Relaxed point defects in Ag3Ge5P2As4 (I-42m)

Each is one defect in a periodic cell, named by the atoms that it adds and removes. Nearby atoms may have rearranged, and its site needn't be the most stable one. Unless it was free, the lattice is the bulk crystal's, which may come from another functional.

One Ag vacancy (Ag17As24Ge30P12), relaxed in r2SCAN:
83
Lattice="-10.6592 0 0 0 -10.6592 0 15.9888 15.9888 15.7489" pbc="T T T"
Ge -5.329 -7.966 0.007
Ge -2.71 -5.34 0.031
Ag -9.395 -0.925 0.195
As -6.9 -9.395 1.222
As -9.271 -6.882 1.336
As -1.325 -3.758 1.275
As -3.775 -1.342 1.272
P -3.974 -6.708 1.458
P -6.652 -4.007 1.452
Ag -0.335 0.314 2.134
Ge -2.326 -8.376 2.227
Ge -8.282 -2.329 2.154
Ge -0.027 -5.336 2.59
Ge -5.322 0.019 2.58
Ge -3.016 -2.987 3.033
Ge 3.057 2.905 3.032
Ag -5.305 -5.341 3.12
P -1.382 -1.312 3.787
P 1.334 1.324 3.786
As 1.498 -3.944 3.88
As -6.645 -1.54 3.916
As -1.515 3.958 3.934
As -4.024 1.546 3.964
Ag -4.934 -3.376 5.028
Ag 4.911 3.383 5.044
Ge -0.038 -2.596 5.216
Ge 2.583 -0.037 5.231
Ge 0.034 2.615 5.246
Ge -2.618 0.021 5.263
Ag 3.395 -4.932 5.414
Ag -3.424 4.944 5.453
As -1.557 -4.002 6.539
As 1.556 4.019 6.548
As -3.935 -1.522 6.612
As 3.9 1.508 6.596
P 1.316 -1.368 6.683
P -1.326 1.359 6.694
Ge 2.946 -3.054 7.422
Ge -2.956 3.05 7.409
Ag 5.297 5.351 7.383
Ge 5.311 -0.004 7.865
Ge -0.002 5.337 7.863
Ge 2.262 2.372 8.339
Ge 8.382 8.288 8.342
Ag -0.01 -0.017 8.385
As 6.825 1.402 9.133
P 3.952 4.002 9.066
P 6.691 6.654 9.062
As -1.311 3.782 9.189
As 1.306 6.878 9.21
As 3.803 9.259 9.153
Ag 0.365 1.922 10.325
Ag 10.283 8.723 10.351
Ge 5.289 2.718 10.497
Ge 7.946 5.292 10.505
Ge 2.703 5.352 10.525
Ge 5.352 7.936 10.499
Ag 8.692 0.373 10.683
Ag 1.946 10.273 10.737
As 6.857 9.354 11.817
As 3.777 12.001 11.848
As 12.009 3.818 11.862
P 6.695 3.92 11.923
P 4.003 6.684 11.946
As 9.245 6.838 11.871
Ag 10.619 10.695 12.634
Ge 2.37 8.345 12.714
Ge 8.3 12.9 12.729
Ge 10.631 5.332 13.178
Ge 5.326 10.673 13.18
Ag 5.467 5.339 13.507
Ge 7.59 7.696 13.594
Ge 13.651 13.67 13.608
P 9.314 9.307 14.309
P 12.005 11.984 14.313
As 12.225 6.661 14.453
As 14.672 9.101 14.489
As 6.627 12.232 14.525
As 9.067 14.611 14.459
Ag 14.319 15.534 15.527
Ag 5.666 7.134 15.579
Ge 8.053 10.662 15.747
Ge 10.655 13.257 15.741
